Relaxed structures from a DFT study of one CO2 molecule in hydrogenated amorphous silicon carbonitride (SiCN:H) with 39% H (modelled as Si36N22C28H54)

They can include metastable forms, forms that only their symmetry keeps from distorting, and reference structures, such as a clean host or a free molecule. Many lattices were held, and may come from another functional. Learned potentials proposed many of the starting structures, and made any amorphous part.

A cell of the film with one added CO2 (29 C, 54 H, 22 N, 2 O and 36 Si atoms), relaxed in r2SCAN+rVV10:
143
Lattice="11.5256 -0.1591 -0.205 -0.1579 11.5632 0.3042 -0.2046 0.3051 11.4798" pbc="T T T"
O 8.365 8.532 0.08
C 0.635 6.876 0.237
H -0.034 3.455 0.305
C 5.885 3.801 0.27
C 5.423 7.503 0.318
Si 0.474 8.754 0.324
H 10.596 8.963 0.309
Si 5.956 1.949 0.352
H 8.147 1.114 0.468
H 4.902 4.152 0.612
Si 10.84 5.573 0.706
H 5.145 6.5 0.678
H 1.605 6.604 0.668
C 8.549 9.526 0.665
H 6.642 4.274 0.908
O 8.766 10.537 1.21
C -0.069 3.981 1.267
N 2.235 2.076 1.537
H 10.637 3.342 1.624
N 5.689 10.294 1.578
N 1.272 9.432 1.724
Si 2.962 9.683 1.699
H 2.56 4.61 1.798
Si 5.567 8.559 1.893
N 5.678 1.432 1.959
H 9.088 5.808 2.098
N 10.04 6.18 2.123
Si 1.524 3.598 2.165
H 7.539 7.42 2.222
H 3.526 7.358 2.28
H 5.062 2.141 2.359
H 9.783 9.193 2.6
N 3.365 11.164 2.568
H 1.462 6.323 2.677
N 7.047 8.184 2.678
C 3.855 8.33 2.696
Si 5.102 11.388 2.742
H 0.041 0.477 2.82
Si 2.49 0.875 2.806
H 7.596 5.302 2.815
H 4.654 4.815 3.069
H 6.706 2.752 3.273
C 10.551 8.852 3.288
Si 0.67 9.721 3.326
H 8.29 0.984 3.416
Si 10.31 7.041 3.596
H 9.064 3.474 3.657
C 0.738 11.592 3.657
N 3.328 1.753 4.091
C 1.214 3.921 4.107
Si 1.493 5.809 4.066
H 9.099 10.332 4.089
C 6.253 2.878 4.256
Si 7.908 5.484 4.271
Si 7.609 8.524 4.279
H 10.299 9.232 4.281
Si 7.619 0.135 4.437
H 0.717 0.197 4.426
Si 5.257 4.435 4.377
Si 3.124 8.196 4.444
N 1.472 8.76 4.536
C 5.639 11.328 4.476
Si 5.005 1.451 4.63
C 8.741 7.086 4.581
N 8.223 10.148 4.566
C 9.053 3.942 4.66
N 2.881 6.48 4.854
Si 11 4.374 5.003
N 6.332 5.656 4.979
C -0.014 6.385 4.988
Si 2.554 2.994 5.157
N 6.291 8.437 5.355
Si 7.664 2.862 5.534
H 9.078 7.072 5.626
C 4.03 4.075 5.692
Si 5.421 9.888 5.709
N 7.757 1.119 5.933
Si 0.701 7.934 5.908
C 3.764 9.209 5.884
H 3.009 9.991 5.947
Si 6.074 6.915 6.149
H 9.987 9.023 6.134
Si 3.382 5.641 6.323
H 2.338 11.412 6.292
C 4.864 1.404 6.409
H 11.296 3.871 6.365
C 10.929 8.774 6.624
Si 3.164 0.765 6.938
H 0.982 1.956 6.9
C 2.034 2.273 6.887
Si 6.435 0.705 7.037
Si 5.052 3.171 6.975
N 4.553 6.742 6.953
C 6.893 3.645 7.063
H 7.034 4.724 7.078
H 7.147 6.807 7.176
N 1.877 7.785 7.245
H -0.126 9.87 7.152
Si 3.591 8.14 7.38
C 6.055 10.46 7.354
H 10.669 8.221 7.538
N 2.342 5.058 7.598
H 6.945 9.878 7.632
H 7.294 3.255 7.999
H 1.379 7.667 8.125
H 1.88 5.742 8.181
Si 2.549 3.472 8.292
N 4.239 3.111 8.509
N 6.318 1.322 8.669
Si 4.888 10.32 8.786
H 8.924 11.044 8.804
H 9.408 1.179 8.871
N 4.134 8.744 8.919
C 3.432 11.574 8.873
Si 4.624 1.546 9.162
C 9.018 0.241 9.286
H 0.965 8.928 9.441
H -0.168 10.252 9.651
Si 7.265 0.517 9.856
H 9.753 5.231 9.962
C 2 3.456 10.126
C 0.727 9.782 10.08
H 0.905 3.465 10.216
Si 2.185 10.943 10.225
C 5.985 10.59 10.281
H 9.521 11.503 10.409
H 2.344 4.45 10.464
H 8.889 6.65 10.578
H 2.812 7.313 10.582
Si 3.84 8.38 10.624
H 6.392 9.639 10.615
N 1.634 0.715 10.744
H 5.821 4.455 10.721
H 0.505 6.909 10.651
H 0.635 0.689 10.914
C 9.324 5.687 10.864
C 4.366 1.398 10.972
N 7.223 1.552 11.243
H 8.507 5.032 11.19
Si 2.541 2.045 11.329
H 6.179 7.674 11.291
C 3.272 9.989 11.392
Si 4.749 11.085 11.546

A cell of the film with one added CO2 (29 C, 54 H, 22 N, 2 O and 36 Si atoms), relaxed in r2SCAN+rVV10:
143
Lattice="11.5422 -0.4428 -0.017 -0.4551 11.1188 -0.7802 -0.0184 -0.7588 11.5805" pbc="T T T"
H 0.413 0.95 -0.053
Si 1.5 5.252 0.02
Si 5.449 7.424 -0.047
Si 2.528 2.323 0.077
N 11.327 4.271 0.109
H 2.974 7.941 0.189
Si 4.747 4.524 0.251
H 4.445 0.864 0.351
N 5.623 3.075 0.568
H 6.041 8.647 0.557
H 1.509 6.563 0.728
C 7.551 -0.235 0.77
Si 11.209 2.684 0.827
C 2.812 4.096 0.808
H 3.009 0.03 0.924
H 9.775 2.29 0.932
O 7.807 10.641 0.887
C 3.544 0.988 0.959
Si 7.711 5.474 1.096
C 5.792 5.929 1.061
H 10.719 10.45 1.057
H 8.422 7.758 1.425
H 1.377 0.047 1.838
Si 6.248 3.119 2.141
N 7.773 4.011 2.148
H 9.604 6.667 2.077
C 8.524 6.863 2.058
H 4.501 9.249 2.164
H 0.178 10.287 2.395
C 0.503 0.003 2.481
C 0.445 3.168 2.506
Si 2.181 3.855 2.586
H 6.955 9.109 2.575
H 2.888 10.298 2.592
Si 4.051 1.337 2.715
H 9.434 0.874 2.95
N 5.896 1.594 2.901
Si 5.51 5.805 2.957
H -0.157 3.854 3.112
N 5.182 4.118 3.078
H 10.374 5.006 3.148
H 1.219 5.893 3.175
N 6.611 8.5 3.317
Si 0.148 1.579 3.431
N 3.124 2.671 3.425
Si 4.894 8.633 3.446
N 1.995 5.339 3.544
N 4.323 6.993 3.524
Si 7.773 7.284 3.726
N 3.58 0.081 3.766
N 10.002 1.045 3.779
Si 8.127 4.404 3.875
H -0.047 7.582 4.029
H 7.229 10.393 3.982
C 9.902 5.002 4.138
H 10.492 9.682 4.123
C 6.881 5.789 4.285
Si 4.309 3.395 4.431
Si 3.117 6.226 4.512
Si 6.531 1.62 4.573
H 0.88 1.658 4.711
H 10.397 4.214 4.722
N 9.007 7.684 4.843
N 4.255 9.562 4.787
Si 10.389 6.652 4.898
C 7.89 2.916 4.962
C 11.087 9.833 5.024
C 7.588 0.244 5.229
Si 9.066 1.37 5.17
H 9.064 8.604 5.254
H 0.031 9.337 5.315
Si 4.06 0.105 5.404
C 4.077 4.93 5.426
C 4.973 1.89 5.511
H 0.814 -0.154 5.57
N 2.55 7.397 5.724
Si 5.798 5.656 5.862
H 6.361 8.06 5.942
Si 3.943 8.459 6.137
H 11.175 1.63 6.233
H 1.028 4.511 6.195
H 7.239 0.082 6.258
H 3.005 0.176 6.444
C 5.563 7.467 6.412
C 10.212 1.26 6.639
H 7.877 9.711 6.586
C 11.012 6.658 6.669
Si 7.887 3.47 6.776
Si 1.328 6.861 6.927
H 10.726 7.668 7.01
Si 3.286 4.752 7.056
C 1.475 5.034 7.051
Si 10.683 -0.451 7.235
Si 5.181 2.676 7.181
N 9.503 3.961 7.274
C 6.298 4.337 7.264
C 8.725 9.874 7.257
H 7.774 2.146 7.469
H 5.721 7.563 7.489
C 3.736 9.534 7.647
H 4.457 10.358 7.556
N 3.626 3.199 7.699
H 8.959 8.924 7.75
H 2.739 9.965 7.763
Si 10 5.535 7.856
H 7.959 6.781 7.891
H 1.411 -0.286 7.977
Si 10.123 2.46 8.038
H 5.702 1.726 8.202
N 4.069 5.817 8.241
C 0.509 -0.025 8.548
N 8.684 6.406 8.498
N 1.818 7.346 8.54
H -0.129 10.264 8.464
N 0.256 2.871 8.636
H 3.974 8.983 8.559
Si 0.8 4.5 8.712
H 8.833 -0.549 8.815
Si 5.521 5.075 8.913
H 1.436 8.185 8.961
H 3.44 0.934 9.331
Si 3.373 3.326 9.403
C 10.905 5.046 9.362
Si 2.928 6.335 9.445
H 6.245 7.342 9.382
Si 0.95 1.508 9.494
H 8.213 2.412 9.729
C 9.307 2.371 9.713
C 2.808 1.668 9.837
C 2.152 4.681 9.889
H -0.229 6.361 9.907
C 6.354 6.394 9.938
N 4.862 3.921 10.095
Si 8.171 6.232 10.147
H 9.624 1.457 10.231
Si 10.009 3.93 10.573
H 3.86 8.236 10.699
H 8.724 7.4 10.898
C 3.687 7.175 10.951
N 8.545 4.781 11.109
O 6.846 -0.751 11.437
C 0.644 1.248 11.363
H 6.061 1.871 11.359

A cell of the film with one added CO2 (29 C, 54 H, 22 N, 2 O and 36 Si atoms), relaxed in r2SCAN+rVV10:
143
Lattice="11.5422 -0.4428 -0.017 -0.4551 11.1188 -0.7802 -0.0184 -0.7588 11.5805" pbc="T T T"
H 0.486 0.941 -0.045
Si 1.496 5.247 0.025
Si 5.451 7.432 -0.038
Si 2.539 2.33 0.078
N 11.326 4.256 0.108
H 2.969 7.923 0.202
Si 4.745 4.527 0.258
H 4.439 0.85 0.364
H 6.057 8.662 0.542
N 5.618 3.072 0.573
H 1.495 6.558 0.734
Si 11.209 2.669 0.818
C 2.814 4.098 0.815
H 2.99 0.033 0.937
H 9.776 2.28 0.925
C 3.536 0.986 0.968
Si 7.705 5.456 1.106
C 5.791 5.93 1.068
H 10.665 10.352 1.22
H 8.413 7.738 1.428
H 1.285 0.066 1.753
Si 6.238 3.109 2.15
H 9.602 6.656 2.087
C 8.521 6.847 2.064
N 7.765 3.998 2.162
H 4.493 9.237 2.169
H 0.329 10.317 2.425
C 0.507 -0.007 2.508
C 0.444 3.161 2.498
Si 2.178 3.851 2.59
H 6.938 9.091 2.567
H 2.907 10.286 2.593
Si 4.045 1.331 2.724
H 9.414 1.094 2.895
N 5.881 1.594 2.918
Si 5.502 5.8 2.962
H -0.165 3.853 3.091
N 5.171 4.114 3.082
H 10.365 4.996 3.159
H 1.212 5.887 3.179
N 6.606 8.493 3.323
Si 0.134 1.584 3.431
N 3.114 2.663 3.434
N 1.987 5.332 3.549
N 4.315 6.987 3.531
Si 4.886 8.625 3.451
N 9.974 1.078 3.75
Si 7.768 7.275 3.731
N 3.57 0.074 3.771
Si 8.116 4.398 3.886
H -0.053 7.563 4.04
H 7.212 10.385 4.009
C 9.892 4.989 4.15
H 10.475 9.658 4.085
C 6.872 5.784 4.292
Si 4.301 3.39 4.437
Si 3.108 6.219 4.518
Si 6.517 1.616 4.584
H 0.845 1.665 4.721
H 10.387 4.199 4.73
N 9.002 7.672 4.848
N 4.25 9.556 4.792
Si 10.383 6.638 4.91
C 7.876 2.913 4.972
C 11.083 9.824 4.974
C 7.581 0.244 5.243
Si 9.054 1.376 5.163
H 9.07 8.599 5.243
H 0.023 9.329 5.276
Si 4.054 0.098 5.408
C 4.069 4.925 5.432
H 0.815 -0.178 5.498
C 4.961 1.885 5.523
N 2.542 7.391 5.731
Si 5.788 5.653 5.868
H 6.353 8.058 5.953
Si 3.932 8.456 6.144
H 11.171 1.662 6.211
H 1.02 4.496 6.198
H 7.238 0.099 6.276
H 2.998 0.167 6.445
C 5.553 7.465 6.42
H 7.923 9.732 6.534
C 10.218 1.269 6.617
C 11.004 6.655 6.682
Si 7.878 3.467 6.786
Si 1.321 6.855 6.935
H 10.722 7.667 7.018
Si 3.275 4.749 7.061
C 1.464 5.027 7.05
Si 10.715 -0.44 7.193
Si 5.171 2.674 7.188
C 8.764 9.876 7.218
N 9.492 3.961 7.286
C 6.288 4.336 7.27
H 7.768 2.142 7.478
H 5.709 7.558 7.498
C 3.71 9.536 7.646
H 4.423 10.369 7.553
N 3.618 3.199 7.706
H 8.983 8.907 7.682
H 1.475 -0.041 7.792
H 2.706 9.951 7.756
Si 9.995 5.533 7.872
H 7.949 6.767 7.919
Si 10.124 2.453 8.034
H 5.694 1.727 8.211
N 4.055 5.818 8.245
H 0.133 10.217 8.254
C 0.59 0.023 8.445
N 8.685 6.412 8.526
N 1.813 7.345 8.546
N 0.256 2.869 8.635
H 3.946 8.99 8.561
Si 0.796 4.499 8.717
H 8.866 -0.567 8.788
Si 5.507 5.074 8.916
H 1.287 8.07 9.023
H 3.453 0.939 9.334
Si 3.371 3.328 9.411
C 10.899 5.035 9.373
H 6.262 7.332 9.39
Si 0.964 1.508 9.482
Si 2.919 6.335 9.453
C 9.312 2.345 9.708
H 8.218 2.384 9.726
C 2.818 1.668 9.842
C 2.146 4.677 9.896
H -0.247 6.348 9.93
C 6.343 6.381 9.943
N 4.858 3.922 10.102
O 10.854 8.516 10.093
H 9.628 1.429 10.222
Si 8.15 6.185 10.163
C 9.907 9.169 10.311
O 8.989 9.857 10.53
Si 10.006 3.904 10.574
H 3.838 8.233 10.717
C 3.681 7.169 10.963
H 8.677 7.316 10.97
N 8.531 4.737 11.115
C 0.656 1.245 11.353
H 6.091 1.908 11.363

A cell of the film with one added CO2 (29 C, 54 H, 22 N, 2 O and 36 Si atoms), relaxed in r2SCAN+rVV10:
143
Lattice="11.5422 -0.4428 -0.017 -0.4551 11.1188 -0.7802 -0.0184 -0.7588 11.5805" pbc="T T T"
C -0.119 8.994 -0.224
Si 5.513 7.452 -0.072
Si 2.596 2.328 0.044
Si 1.579 5.258 -0.011
N -0.142 4.739 0.095
Si 4.811 4.538 0.222
H 3.033 7.938 0.166
H 4.515 0.872 0.33
N 5.692 3.088 0.538
H 6.109 8.683 0.516
H 1.633 6.547 0.72
O -0.226 8.273 0.684
Si 11.28 2.709 0.792
C 2.887 4.098 0.773
H 3.075 0.034 0.894
C 3.609 0.994 0.932
H 9.846 2.32 0.903
C 5.851 5.949 1.033
Si 7.769 5.491 1.076
H 8.493 7.766 1.409
H 11.235 -0.536 1.89
H 1.446 0.166 1.855
C 8.576 6.872 2.046
Si 6.305 3.132 2.117
N 7.83 4.026 2.129
H 9.651 6.667 2.078
H 4.55 9.261 2.138
H 0.265 10.385 2.418
C 0.585 0.107 2.515
C 0.508 3.225 2.473
Si 2.253 3.879 2.55
H 6.998 9.11 2.532
H 2.958 10.308 2.567
Si 4.111 1.348 2.69
H 9.499 1.244 2.884
N 5.946 1.615 2.885
Si 5.564 5.822 2.929
H -0.086 3.947 3.042
N 5.232 4.135 3.046
H 10.419 5.029 3.127
H 1.296 5.919 3.125
N 6.664 8.519 3.293
Si 0.206 1.68 3.446
N 3.177 2.682 3.395
Si 4.946 8.651 3.42
N 2.063 5.361 3.506
N 4.381 7.011 3.499
N 3.633 0.095 3.741
N 10.045 1.156 3.743
Si 7.823 7.301 3.707
Si 8.177 4.423 3.857
H -0.002 7.602 4
H 7.288 10.415 3.951
C 9.952 5.019 4.12
H 10.504 9.714 4.084
C 6.93 5.805 4.262
Si 4.363 3.409 4.402
Si 3.176 6.242 4.485
Si 6.579 1.636 4.553
H 0.907 1.771 4.742
H 10.451 4.23 4.698
N 9.055 7.698 4.827
N 4.309 9.579 4.763
C 7.932 2.937 4.944
Si 10.441 6.67 4.875
C -0.426 10.305 4.991
C 7.643 0.263 5.206
Si 9.109 1.404 5.152
H 0.069 9.366 5.247
H 9.106 8.613 5.251
Si 4.111 0.12 5.38
C 4.133 4.943 5.398
H 0.837 -0.12 5.513
C 5.022 1.904 5.49
N 2.605 7.411 5.694
Si 5.85 5.672 5.838
H 6.414 8.077 5.917
Si 3.994 8.474 6.111
H 7.296 0.09 6.233
H 11.217 1.65 6.214
H 1.092 4.516 6.16
H 3.054 0.188 6.417
C 5.615 7.484 6.387
C 10.256 1.275 6.616
C 11.07 6.675 6.643
H 7.937 9.726 6.592
Si 7.938 3.489 6.756
Si 1.386 6.871 6.896
Si 3.344 4.765 7.028
C 1.533 5.043 7.016
H 10.792 7.685 6.99
Si 10.739 -0.433 7.207
Si 5.235 2.691 7.155
N 9.556 3.977 7.248
C 6.352 4.355 7.24
C 8.796 9.884 7.25
H 7.826 2.165 7.45
H 5.774 7.58 7.464
H 4.493 10.381 7.526
C 3.779 9.55 7.619
N 3.682 3.213 7.671
H 9.041 8.933 7.734
H 2.778 9.971 7.736
Si 10.059 5.55 7.826
H 1.486 -0.205 7.887
H 8.028 6.811 7.874
Si 10.178 2.476 8.014
H 5.758 1.742 8.177
N 4.13 5.831 8.211
H -0.001 10.263 8.381
C 0.589 0.001 8.489
N 8.747 6.421 8.478
N 1.881 7.355 8.505
H 4.02 9 8.531
N 0.314 2.881 8.603
Si 0.862 4.506 8.676
H 8.92 -0.544 8.819
Si 5.58 5.09 8.886
H 1.475 8.18 8.929
H 3.502 0.948 9.291
C 10.968 5.053 9.324
Si 3.435 3.338 9.376
Si 2.989 6.348 9.412
H 6.311 7.355 9.353
Si 1.013 1.52 9.46
H 8.276 2.442 9.71
C 9.37 2.394 9.693
C 2.872 1.678 9.805
H -0.135 6.363 9.843
C 2.213 4.692 9.855
C 6.411 6.408 9.912
N 4.924 3.935 10.067
Si 8.226 6.243 10.124
H 9.681 1.478 10.21
O -0.01 8.947 10.433
Si 10.076 3.951 10.55
H 3.899 8.253 10.679
C 3.742 7.189 10.924
H 8.772 7.415 10.876
N 8.611 4.8 11.09
C 0.709 1.266 11.333
H 6.174 1.933 11.329
H 0.451 0.212 11.49

A cell of the film with one added CO2 (29 C, 54 H, 22 N, 2 O and 36 Si atoms), relaxed in r2SCAN+rVV10:
143
Lattice="11.5422 -0.4428 -0.017 -0.4551 11.1188 -0.7802 -0.0184 -0.7588 11.5805" pbc="T T T"
C 3.646 7.702 -0.465
H 6.106 2.695 -0.216
H 3.426 8.744 -0.23
H 0.431 0.955 -0.058
Si 1.435 5.257 0.018
Si 5.472 7.417 -0.042
Si 2.47 2.389 0.116
N 11.276 4.255 0.102
Si 4.732 4.54 0.266
H 3.066 7.183 0.309
H 6.032 8.671 0.526
H 4.387 1.064 0.576
N 5.598 3.079 0.575
H 1.362 6.583 0.694
Si 11.159 2.675 0.824
C 2.769 4.149 0.838
H 9.728 2.278 0.934
H 10.6 10.46 0.966
H 2.938 0.192 1.135
C 3.448 1.152 1.119
Si 7.707 5.448 1.093
C 5.812 5.926 1.065
H 8.438 7.721 1.401
H 1.268 -0.043 1.78
C 8.533 6.835 2.047
H 9.612 6.638 2.077
H 4.472 9.256 2.084
Si 6.215 3.114 2.156
N 7.755 3.987 2.155
H -0.003 10.237 2.319
C 0.382 -0.036 2.409
C 0.406 3.151 2.502
H 6.956 9.088 2.51
Si 2.127 3.883 2.62
H 2.832 10.348 2.608
Si 3.972 1.426 2.836
H 9.351 1.067 2.893
Si 5.503 5.808 2.95
N 5.829 1.616 2.95
H 11.337 3.372 3.109
N 5.151 4.129 3.082
H 10.366 4.992 3.153
H 1.187 5.95 3.185
N 6.602 8.492 3.258
Si 0.082 1.539 3.384
Si 4.881 8.636 3.36
N 3.054 2.748 3.542
N 4.305 6.998 3.492
N 1.942 5.368 3.554
N 9.929 1.049 3.736
Si 7.768 7.281 3.702
N 3.478 0.128 3.813
Si 8.113 4.398 3.875
H -0.062 7.577 4.016
H 7.17 10.388 4.003
C 9.887 4.996 4.14
H 10.518 9.662 4.121
C 6.872 5.791 4.277
Si 4.298 3.441 4.472
Si 3.097 6.231 4.494
Si 6.5 1.631 4.598
H 0.816 1.567 4.66
H 10.379 4.214 4.734
N 4.256 9.568 4.691
N 8.998 7.69 4.821
Si 10.377 6.652 4.89
C 7.87 2.915 4.967
C -0.433 10.258 5.041
C 7.55 0.244 5.248
Si 9.035 1.36 5.162
H 9.048 8.606 5.243
H 0.039 9.316 5.326
Si 4.047 0.11 5.418
C 4.074 4.969 5.444
C 4.952 1.905 5.539
H 0.846 -0.184 5.571
N 2.53 7.403 5.69
Si 5.799 5.67 5.861
H 6.376 8.068 5.926
Si 3.946 8.448 6.005
H 11.162 1.627 6.201
H 1.047 4.504 6.177
H 7.211 0.094 6.281
C 5.562 7.48 6.374
H 3.043 0.144 6.505
C 10.207 1.245 6.611
H 7.882 9.717 6.563
C 11.004 6.657 6.663
Si 7.872 3.47 6.778
Si 1.325 6.86 6.92
C 1.47 5.033 7.041
H 10.716 7.664 7.01
Si 3.282 4.769 7.072
Si 10.693 -0.46 7.223
Si 5.166 2.685 7.203
C 8.732 9.862 7.236
N 9.494 3.951 7.262
C 6.286 4.345 7.27
H 7.756 2.144 7.467
H 5.668 7.601 7.455
C 3.74 9.498 7.477
H 4.534 10.254 7.494
H 2.768 9.967 7.603
N 3.613 3.213 7.716
H 8.958 8.904 7.716
Si 9.99 5.526 7.845
H 7.942 6.766 7.883
H 1.417 -0.292 7.987
Si 10.114 2.443 8.016
H 5.688 1.739 8.229
N 4.056 5.831 8.266
H 3.905 8.779 8.274
C 0.509 -0.03 8.548
N 8.672 6.392 8.485
N 1.811 7.327 8.544
H -0.133 10.262 8.466
N 0.245 2.857 8.614
Si 0.782 4.488 8.696
H 8.846 -0.572 8.806
Si 5.511 5.083 8.924
H 1.401 8.149 8.97
H 3.436 0.934 9.385
Si 3.356 3.33 9.42
C 10.886 5.03 9.352
H 6.245 7.347 9.387
Si 0.938 1.505 9.495
Si 2.901 6.31 9.475
C 9.291 2.348 9.686
H 8.197 2.385 9.694
C 2.797 1.674 9.873
C 2.113 4.659 9.891
H -0.249 6.341 9.905
C 6.354 6.397 9.936
O 2.588 9.66 9.999
N 4.842 3.935 10.11
Si 8.168 6.219 10.139
C 3.753 9.722 10.079
H 9.606 1.437 10.209
O 4.916 9.77 10.199
Si 9.977 3.909 10.551
H 8.751 7.366 10.893
N 8.52 4.754 11.095
C 0.609 1.264 11.358
